Relaxed point defects in Mg8B5N10I (Imma)

Each is one defect in a periodic cell, named by the atoms that it adds and removes. Nearby atoms may have rearranged, and its site needn't be the most stable one. Unless it was free, the lattice is the bulk crystal's, which may come from another functional.

N in place of one I atom (B20I3Mg32N41, charge -2), loosely relaxed in r2SCAN:
96
Lattice="-4.6724 -6.7637 5.5911 4.6724 -6.7637 -5.5911 9.3448 0 11.1822" pbc="T T T"
Mg 2.419 -5.863 -2.781
N 3.349 -7.404 -1.691
B 4.681 -7.418 -1.657
N 6.01 -7.421 -1.671
N 1.439 -5.189 -1.098
Mg 2.678 -3.388 -0.356
Mg 2.372 -6.741 -0.009
Mg 6.975 -6.737 0.003
Mg 1.909 -10.145 0.23
N 1.338 -11.962 1.033
N 1.339 -8.326 1.034
B 0.003 -11.982 1.065
I 4.668 -10.147 1.066
B 0.005 -8.308 1.067
N 8.002 -8.334 1.104
B 0.117 -3.382 1.648
N 1.442 -3.381 1.598
N 3.329 -6.268 1.717
B 4.655 -6.203 1.67
N 5.986 -6.234 1.712
N -1.234 -3.383 1.665
Mg 2.383 -4.798 2.744
Mg 2.383 -1.968 2.745
Mg 2.25 -12.609 2.826
Mg -2.253 -7.668 2.809
Mg 2.252 -7.685 2.826
Mg 6.956 -7.678 2.81
Mg 6.973 -4.809 2.764
N 8.003 -6.201 3.914
B 9.335 -6.197 3.926
N 10.67 -6.214 3.896
N -1.324 -6.13 3.903
B 0.008 -6.115 3.935
N 1.337 -6.111 3.919
N 3.359 -3.383 3.899
B 4.69 -3.383 3.872
N 6.023 -3.383 3.928
B 4.553 -11.963 4.5
N 5.91 -11.981 4.517
N 3.223 -11.937 4.524
N 3.221 -8.356 4.525
N -3.228 -8.344 4.493
B 4.552 -8.33 4.501
N 5.908 -8.312 4.519
N -0.005 -10.15 4.976
Mg 1.987 -10.148 5.255
Mg 6.426 -10.146 5.312
Mg -2.302 -6.787 5.584
Mg 2.303 -6.792 5.593
Mg 6.958 -6.783 5.581
Mg 11.719 -6.782 5.572
Mg 2.762 -3.384 5.847
Mg 6.565 -3.383 5.882
N 12.68 -5.215 6.627
I 9.344 -3.383 6.615
N 3.331 -5.198 6.696
B 4.668 -5.222 6.725
N 6.01 -5.211 6.697
N 6.009 -1.557 6.697
B 4.666 -1.546 6.724
N 3.229 -10.146 7.227
N 8.019 -7.373 7.249
B 9.355 -7.376 7.23
N 10.687 -7.345 7.249
B 4.553 -10.146 7.274
N 5.902 -10.146 7.298
N -1.344 -7.263 7.306
B -0.018 -7.327 7.258
N 1.313 -7.296 7.299
Mg 11.717 -8.737 8.335
Mg 6.96 -11.561 8.362
Mg 2.299 -8.72 8.354
Mg 6.96 -8.734 8.363
Mg 2.283 -5.854 8.4
Mg 7.063 -5.875 8.38
Mg 7.063 -0.892 8.38
B 9.337 -10.148 9.405
N 10.67 -10.148 9.423
N 8.001 -10.149 9.457
N 3.331 -7.329 9.504
B 4.663 -7.333 9.516
N 5.998 -7.315 9.487
N 8.099 -5.226 10.071
B 9.454 -5.212 10.061
B 9.46 -1.556 10.061
N 8.104 -1.54 10.072
I 4.673 -3.384 10.205
Mg 7.589 -3.384 10.865
Mg 2.285 -6.748 11.171
Mg 7.047 -6.748 11.163
Mg 7.454 -10.146 11.445
N 8.009 -8.315 12.221
N 3.348 -6.159 12.84
B 4.684 -6.155 12.823
N 6.016 -6.185 12.842
Mg 7.047 -4.794 13.926

N in place of one B atom (B19I4Mg32N41, charge +2), loosely relaxed in r2SCAN:
96
Lattice="-4.6724 -6.7637 5.5911 4.6724 -6.7637 -5.5911 9.3448 0 11.1822" pbc="T T T"
B 4.673 -7.36 -1.652
N 6.006 -7.372 -1.677
N 3.343 -7.313 -1.669
N 1.327 -5.198 -1.083
Mg 1.879 -3.352 -0.316
Mg 7.136 -6.861 -0.096
Mg 2.181 -6.825 -0.108
Mg 1.916 -10.141 0.271
B 0.007 -11.964 1.114
N 1.349 -11.946 1.094
I 4.676 -10.044 1.089
B -0.011 -8.264 1.106
N 1.341 -8.281 1.107
N 8.006 -8.303 1.105
N 5.84 -6.011 1.535
N 3.489 -6.045 1.582
N 4.665 -6.026 1.555
N -1.327 -3.352 1.668
B 0 -3.386 1.697
N 1.34 -3.421 1.671
Mg 2.336 -12.637 2.784
Mg 2.338 -1.972 2.762
Mg 2.21 -4.767 2.904
Mg 7.119 -4.794 2.921
Mg 2.011 -7.991 3.016
Mg 7.411 -8.054 3.06
N 1.336 -6.265 3.895
N 8.012 -6.28 3.898
B -0.006 -6.182 3.928
B 9.353 -6.19 3.931
N 10.674 -6.161 3.911
N -1.328 -6.147 3.911
N 3.326 -3.405 3.913
B 4.662 -3.425 3.885
N 5.994 -3.44 3.913
N 3.341 -12.013 4.523
B 4.684 -12.021 4.484
I 0.042 -10.127 4.495
N 3.342 -8.356 4.514
N 6.018 -8.364 4.514
N -3.334 -8.292 4.501
B 4.682 -8.341 4.468
Mg 2.811 -10.188 5.34
Mg 6.569 -10.196 5.359
Mg 2.375 -6.777 5.62
Mg 6.97 -6.778 5.624
Mg -2.358 -6.736 5.584
Mg 11.706 -6.736 5.585
Mg 2.754 -3.393 5.894
Mg 6.589 -3.382 5.898
N 3.328 -5.209 6.673
B 4.668 -5.229 6.697
N 6.006 -5.209 6.666
N 12.687 -5.181 6.677
I 9.317 -3.385 6.67
B 4.685 -1.521 6.687
N 6.013 -1.547 6.662
B -0.009 -7.374 7.234
B 9.354 -7.348 7.24
N 3.334 -10.208 7.309
B 4.672 -10.17 7.343
N 5.998 -10.138 7.309
N -1.341 -7.35 7.256
N 1.323 -7.371 7.256
N 8.022 -7.345 7.264
N 10.687 -7.321 7.259
Mg 7.031 -11.546 8.402
Mg 2.317 -8.746 8.385
Mg 7.018 -8.71 8.399
Mg 11.693 -8.696 8.363
Mg 2.339 -5.902 8.384
Mg 7.013 -5.871 8.377
Mg 11.673 -5.835 8.363
Mg 7.037 -0.858 8.373
N 8.028 -10.126 9.501
B 9.36 -10.11 9.467
N 10.695 -10.091 9.497
N 3.338 -7.382 9.491
B 4.671 -7.373 9.516
N 6.002 -7.329 9.501
I 4.629 -3.315 9.999
N 1.345 -5.227 10.095
N 7.992 -5.17 10.083
B 9.327 -5.198 10.062
N 8.005 -1.53 10.088
B 9.342 -1.511 10.063
Mg 7.435 -3.346 10.881
Mg 2.355 -6.768 11.169
Mg 7.002 -6.725 11.169
Mg 7.438 -10.124 11.461
N 8.005 -8.284 12.265
N 3.339 -6.146 12.839
B 4.671 -6.123 12.823
N 6.003 -6.129 12.847
Mg 6.972 -7.61 13.962
Mg 7.001 -4.761 13.972

I in place of one N atom (B20I5Mg32N39, charge +2), loosely relaxed in r2SCAN:
96
Lattice="-4.6724 -6.7637 5.5911 4.6724 -6.7637 -5.5911 9.3448 0 11.1822" pbc="T T T"
N 3.24 -7.497 -1.58
B 4.596 -7.426 -1.591
N 5.925 -7.373 -1.624
N 1.269 -5.156 -1.127
Mg 2.424 -9.081 -0.373
Mg 1.848 -3.396 -0.313
Mg 2.293 -6.433 0.087
Mg 6.997 -6.853 0.153
I 4.664 -10.11 1.033
B 0.007 -8.18 1.019
N 1.34 -8.051 0.99
I 1.533 -11.503 1.097
B -0.484 -11.78 1.166
N 8.001 -8.374 1.164
N -1.31 -3.457 1.588
N 3.378 -6.112 1.729
B 4.705 -6.14 1.732
B 0.017 -3.452 1.664
N 1.35 -3.443 1.672
N 6.026 -6.208 1.767
Mg 2.358 -7.624 2.787
Mg -2.314 -4.827 2.783
Mg 2.261 -2.047 2.833
Mg 7.032 -7.687 2.873
Mg 2.376 -4.791 2.873
Mg 7.021 -4.811 2.852
Mg 2.605 -12.88 3.109
N -1.279 -6.254 3.846
N 10.65 -6.185 3.828
B 0.054 -6.19 3.899
B 9.321 -6.17 3.916
B 4.661 -3.37 3.908
N 5.99 -3.398 3.93
N 1.377 -6.181 3.951
N 7.996 -6.193 3.972
N 3.326 -3.35 3.961
N -3.325 -8.355 4.464
N 3.308 -8.392 4.489
B 4.65 -8.358 4.481
N 5.986 -8.356 4.526
B 4.735 -12.047 4.614
I -0.054 -10.093 4.618
N 3.396 -12.076 4.726
Mg 6.606 -10.157 5.324
Mg 2.787 -10.187 5.385
Mg -1.936 -7.248 5.446
Mg 11.541 -6.806 5.492
Mg 2.379 -6.816 5.617
Mg 6.934 -6.777 5.598
Mg 2.802 -3.419 5.932
Mg 6.558 -3.405 5.895
N 3.319 -5.251 6.697
B 4.656 -5.258 6.721
N 5.99 -5.226 6.693
N 12.274 -5.122 6.681
I 9.283 -3.322 6.739
B 4.668 -1.566 6.742
N 6.002 -1.575 6.676
B 9.276 -7.409 7.193
N 10.611 -7.386 7.182
N 3.355 -10.163 7.335
B 4.688 -10.172 7.339
N 6.018 -10.18 7.276
B 0.042 -7.432 7.331
N 1.357 -7.389 7.307
N 7.959 -7.385 7.253
N -1.306 -7.426 7.355
Mg 11.667 -8.774 8.101
Mg 7.033 -11.592 8.347
Mg 2.365 -8.764 8.441
Mg 7.014 -8.777 8.363
Mg 11.425 -5.959 8.396
Mg 2.39 -5.911 8.425
Mg 6.945 -5.935 8.378
Mg 7.019 -0.906 8.35
B 9.389 -10.11 9.412
N 10.724 -10.052 9.37
N 8.061 -10.186 9.483
N 3.366 -7.382 9.531
N 6.026 -7.45 9.546
B 4.692 -7.433 9.56
N 7.948 -5.202 10.033
B 9.274 -5.201 10.025
N 1.387 -5.224 10.112
I 4.671 -3.373 10.085
N 8.016 -1.522 10.111
B 9.351 -1.522 10.068
Mg 7.406 -3.384 10.816
Mg 2.342 -6.805 11.194
Mg 7.015 -6.719 11.163
Mg 7.223 -9.944 11.31
N 8.021 -8.301 12.207
N 3.358 -6.21 12.849
B 4.683 -6.169 12.823
N 6.014 -6.166 12.843
Mg 6.97 -7.671 13.882

Mg in place of one B atom (B19I4Mg33N40, charge -1), loosely relaxed in r2SCAN:
96
Lattice="-4.6724 -6.7637 5.5911 4.6724 -6.7637 -5.5911 9.3448 0 11.1822" pbc="T T T"
Mg 2.35 -8.728 -2.787
N 3.34 -7.256 -1.741
B 4.674 -7.309 -1.698
N 6.01 -7.292 -1.731
N 1.244 -5.224 -1.024
Mg 1.864 -3.371 -0.283
Mg 7.012 -6.77 -0.012
Mg 2.315 -6.746 -0.022
Mg 1.928 -10.174 0.322
I 4.78 -9.965 1.102
B 0.005 -8.26 1.088
N 1.344 -8.29 1.064
N 8.01 -8.299 1.079
N 1.768 -11.91 1.178
B 4.669 -6.149 1.633
N 3.34 -6.169 1.657
N 5.999 -6.159 1.651
N -1.333 -3.399 1.715
B -0.004 -3.41 1.737
N 1.327 -3.414 1.701
Mg 0.001 -11.999 1.87
Mg 2.643 -12.684 2.748
Mg -2.338 -7.652 2.807
Mg 2.346 -7.662 2.769
Mg 6.984 -7.647 2.777
Mg 2.342 -4.814 2.805
Mg 6.994 -4.805 2.794
Mg 2.308 -1.989 2.798
Mg -2.332 -4.8 2.856
N -1.292 -6.211 3.894
B 0.033 -6.191 3.926
N 1.366 -6.202 3.92
N 7.983 -6.178 3.909
B 9.316 -6.168 3.913
N 10.642 -6.186 3.881
N 3.332 -3.392 3.92
B 4.664 -3.376 3.875
N 5.998 -3.371 3.897
B 4.759 -12.004 4.533
I 0.015 -10.2 4.502
N 3.335 -8.356 4.485
N -3.335 -8.301 4.528
B 4.673 -8.322 4.471
N 6.009 -8.314 4.51
N 3.424 -12.028 4.57
Mg 2.798 -10.185 5.298
Mg 6.609 -10.12 5.339
Mg 2.387 -6.774 5.581
Mg -2.292 -6.693 5.643
Mg 6.965 -6.734 5.58
Mg 11.635 -6.652 5.641
Mg 2.782 -3.374 5.89
Mg 6.572 -3.339 5.878
N 3.341 -5.208 6.677
B 4.677 -5.206 6.699
N 6.012 -5.171 6.672
I 9.2 -3.213 6.71
B 4.673 -1.495 6.698
N 6.008 -1.51 6.676
N 12.25 -5.105 6.768
N -1.235 -7.556 7.244
B 0.086 -7.49 7.227
B 9.259 -7.465 7.221
N 10.58 -7.524 7.236
N 3.338 -10.16 7.282
B 4.671 -10.156 7.319
N 6.002 -10.144 7.298
N 1.412 -7.366 7.257
N 7.931 -7.345 7.254
Mg 11.358 -5.882 8.333
Mg 7.015 -11.547 8.434
Mg 2.369 -8.733 8.402
Mg 6.993 -8.721 8.415
Mg 2.372 -5.887 8.388
Mg 6.979 -5.859 8.388
Mg 7.028 -0.871 8.405
N 8.026 -10.109 9.501
B 9.36 -10.118 9.489
N 10.694 -10.12 9.522
N 3.346 -7.358 9.527
N 6.003 -7.333 9.529
B 4.675 -7.362 9.551
I 4.663 -3.359 10.042
N 1.42 -5.186 10.105
B 9.253 -5.2 10.123
N 7.918 -5.148 10.105
N 8.001 -1.496 10.143
B 9.341 -1.493 10.112
Mg 7.408 -3.306 10.94
Mg 2.361 -6.746 11.209
Mg 7 -6.727 11.213
Mg 7.411 -10.135 11.493
N 8.012 -8.267 12.255
N 6.001 -6.151 12.898
N 3.343 -6.139 12.885
B 4.672 -6.129 12.876

B in place of one N atom (B21I4Mg32N39, charge -2), loosely relaxed in r2SCAN:
96
Lattice="-4.6724 -6.7637 5.5911 4.6724 -6.7637 -5.5911 9.3448 0 11.1822" pbc="T T T"
Mg 2.418 -8.728 -2.805
N 3.367 -7.313 -1.691
N 6.025 -7.483 -1.572
B 4.698 -7.384 -1.644
N 1.298 -5.273 -1.045
Mg 1.912 -3.434 -0.302
Mg 2.355 -6.789 -0.004
Mg 7.041 -6.81 0.022
Mg 1.682 -10.195 0.34
B 1.061 -12.128 1.051
B -0.435 -11.898 1.138
N 8.033 -8.341 1.121
B -0.003 -8.204 1.077
N 1.33 -8.239 1.081
I 4.747 -10.125 1.163
N 3.377 -6.207 1.683
B 4.704 -6.184 1.665
N 6.035 -6.19 1.697
N -1.299 -3.444 1.714
B 0.031 -3.445 1.728
N 1.363 -3.446 1.681
Mg 2.263 -12.705 2.792
Mg 2.35 -7.685 2.786
Mg 7.016 -7.666 2.806
Mg 2.365 -4.84 2.797
Mg 7.031 -4.81 2.797
Mg 2.329 -2.005 2.798
Mg -2.35 -4.796 2.926
N -1.284 -6.266 3.873
B 0.039 -6.225 3.913
N 1.375 -6.207 3.918
N 8.038 -6.187 3.914
B 9.372 -6.17 3.919
N 10.698 -6.182 3.878
N 3.358 -3.427 3.917
B 4.687 -3.401 3.87
N 6.022 -3.379 3.891
N -3.317 -8.45 4.398
B 4.682 -12.026 4.503
N 3.354 -8.359 4.509
B 4.69 -8.321 4.493
N 6.029 -8.315 4.531
N 3.35 -12.037 4.551
I 0.036 -10.118 4.702
Mg 2.759 -10.198 5.289
Mg 6.584 -10.157 5.308
Mg -2.377 -6.827 5.584
Mg 2.366 -6.787 5.587
Mg 7.027 -6.75 5.588
Mg 11.746 -6.67 5.607
Mg 2.745 -3.379 5.877
Mg 6.582 -3.358 5.865
I 9.235 -3.213 6.596
N 3.355 -5.218 6.67
B 4.689 -5.225 6.69
N 6.028 -5.195 6.66
N 12.215 -5 6.735
B 4.694 -1.532 6.719
N 6.029 -1.53 6.672
N 10.701 -7.454 7.217
B 9.378 -7.407 7.221
N 3.349 -10.155 7.273
B 4.681 -10.139 7.302
N 6.012 -10.121 7.272
N -1.284 -7.466 7.288
B 0.036 -7.428 7.256
N 1.372 -7.351 7.264
N 8.042 -7.314 7.261
Mg 7.028 -11.536 8.395
Mg 2.356 -8.724 8.376
Mg 7.027 -8.69 8.366
Mg 2.322 -5.868 8.368
Mg 11.617 -5.891 8.399
Mg 7.042 -5.839 8.365
Mg 7.062 -0.872 8.377
N 8.014 -10.092 9.449
B 9.352 -10.078 9.438
N 10.678 -10.023 9.459
N 3.359 -7.332 9.487
B 4.689 -7.332 9.505
N 6.02 -7.3 9.483
B 9.37 -1.559 10.044
N 1.352 -5.212 10.099
B 9.312 -5.224 10.089
N 7.975 -5.14 10.078
I 4.675 -3.392 10.08
N 8.026 -1.526 10.1
Mg 7.458 -3.321 10.94
Mg 2.345 -6.757 11.174
Mg 7.004 -6.668 11.184
Mg 7.453 -10.025 11.427
N 8.005 -8.199 12.196
N 3.344 -6.134 12.836
B 4.675 -6.112 12.845
N 6.002 -6.123 12.88
Mg 7.014 -7.661 13.943

B in place of one Mg atom (B21I4Mg31N40, charge +1), loosely relaxed in r2SCAN:
96
Lattice="-4.6724 -6.7637 5.5911 4.6724 -6.7637 -5.5911 9.3448 0 11.1822" pbc="T T T"
Mg 2.344 -5.858 -2.795
Mg 2.39 -8.721 -2.739
N 6.001 -7.459 -1.69
B 4.669 -7.395 -1.62
N 3.341 -7.299 -1.586
N 1.332 -5.161 -1.093
Mg 1.968 -3.418 -0.206
Mg 6.951 -6.746 -0.007
Mg 2.293 -6.626 0.044
Mg 1.922 -10.094 0.334
N 7.957 -8.327 0.989
B 0.038 -11.997 1.11
N 1.382 -11.969 1.09
I 4.639 -10.125 1.109
B 0.037 -8.243 1.126
N 1.382 -8.208 1.122
N 5.841 -6.182 1.675
B 4.543 -5.93 1.766
N -1.19 -3.395 1.751
N 3.198 -5.76 1.855
N 1.459 -3.773 1.884
B 0.112 -3.615 1.864
Mg 2.337 -12.72 2.793
Mg -2.274 -7.689 2.831
Mg 6.948 -7.689 2.757
Mg 2.335 -7.489 2.797
Mg -2.309 -4.812 2.836
B 2.33 -4.787 2.793
Mg 6.988 -4.813 2.752
Mg 2.337 -2.084 2.796
N 1.475 -5.762 3.742
N 3.214 -3.782 3.701
B 4.56 -3.62 3.724
N 7.994 -6.211 3.835
B 0.131 -5.932 3.828
N 5.862 -3.401 3.837
N -1.168 -6.184 3.918
B 9.331 -6.197 3.89
N 10.663 -6.213 3.91
N 3.293 -11.971 4.496
B 4.637 -11.999 4.477
I 0.02 -10.124 4.48
N 5.973 -8.321 4.503
N 3.293 -8.207 4.469
B 4.638 -8.242 4.465
N -3.283 -8.326 4.6
Mg 6.553 -10.152 5.307
Mg 2.759 -10.096 5.255
Mg 2.38 -6.629 5.547
Mg 7.026 -6.773 5.573
Mg 11.695 -6.768 5.598
Mg -2.275 -6.748 5.599
Mg 2.705 -3.417 5.794
Mg 6.533 -3.379 5.829
N 6.02 -5.214 6.648
I 9.325 -3.384 6.618
B 4.63 -1.538 6.644
N 3.342 -5.161 6.68
B 4.682 -5.208 6.695
N 12.715 -5.215 6.678
N 5.97 -1.56 6.651
N 3.303 -10.144 7.242
B 0.005 -7.395 7.208
N 1.333 -7.298 7.176
N 5.976 -10.155 7.285
B 4.642 -10.15 7.299
N -1.328 -7.461 7.279
N 8.036 -7.351 7.269
B 9.37 -7.382 7.265
N 10.707 -7.377 7.298
Mg 2.281 -8.724 8.328
Mg 7.007 -11.581 8.385
Mg 7.009 -8.736 8.388
Mg 2.327 -5.853 8.382
Mg 7.01 -5.876 8.386
Mg 7.008 -0.927 8.386
N 8.043 -10.159 9.487
B 9.377 -10.152 9.472
N 10.716 -10.146 9.53
N 3.307 -7.375 9.469
B 4.644 -7.38 9.502
N 5.978 -7.349 9.499
N 1.304 -5.216 10.091
N 7.999 -5.215 10.122
B 9.337 -5.208 10.075
N 8.049 -1.559 10.12
B 9.389 -1.538 10.127
I 4.686 -3.385 10.154
Mg 7.487 -3.38 10.941
Mg 2.322 -6.766 11.175
Mg 6.992 -6.774 11.196
Mg 7.46 -10.151 11.463
N 8.047 -8.322 12.27
N 3.356 -6.214 12.864
B 4.688 -6.197 12.884
N 6.025 -6.211 12.939
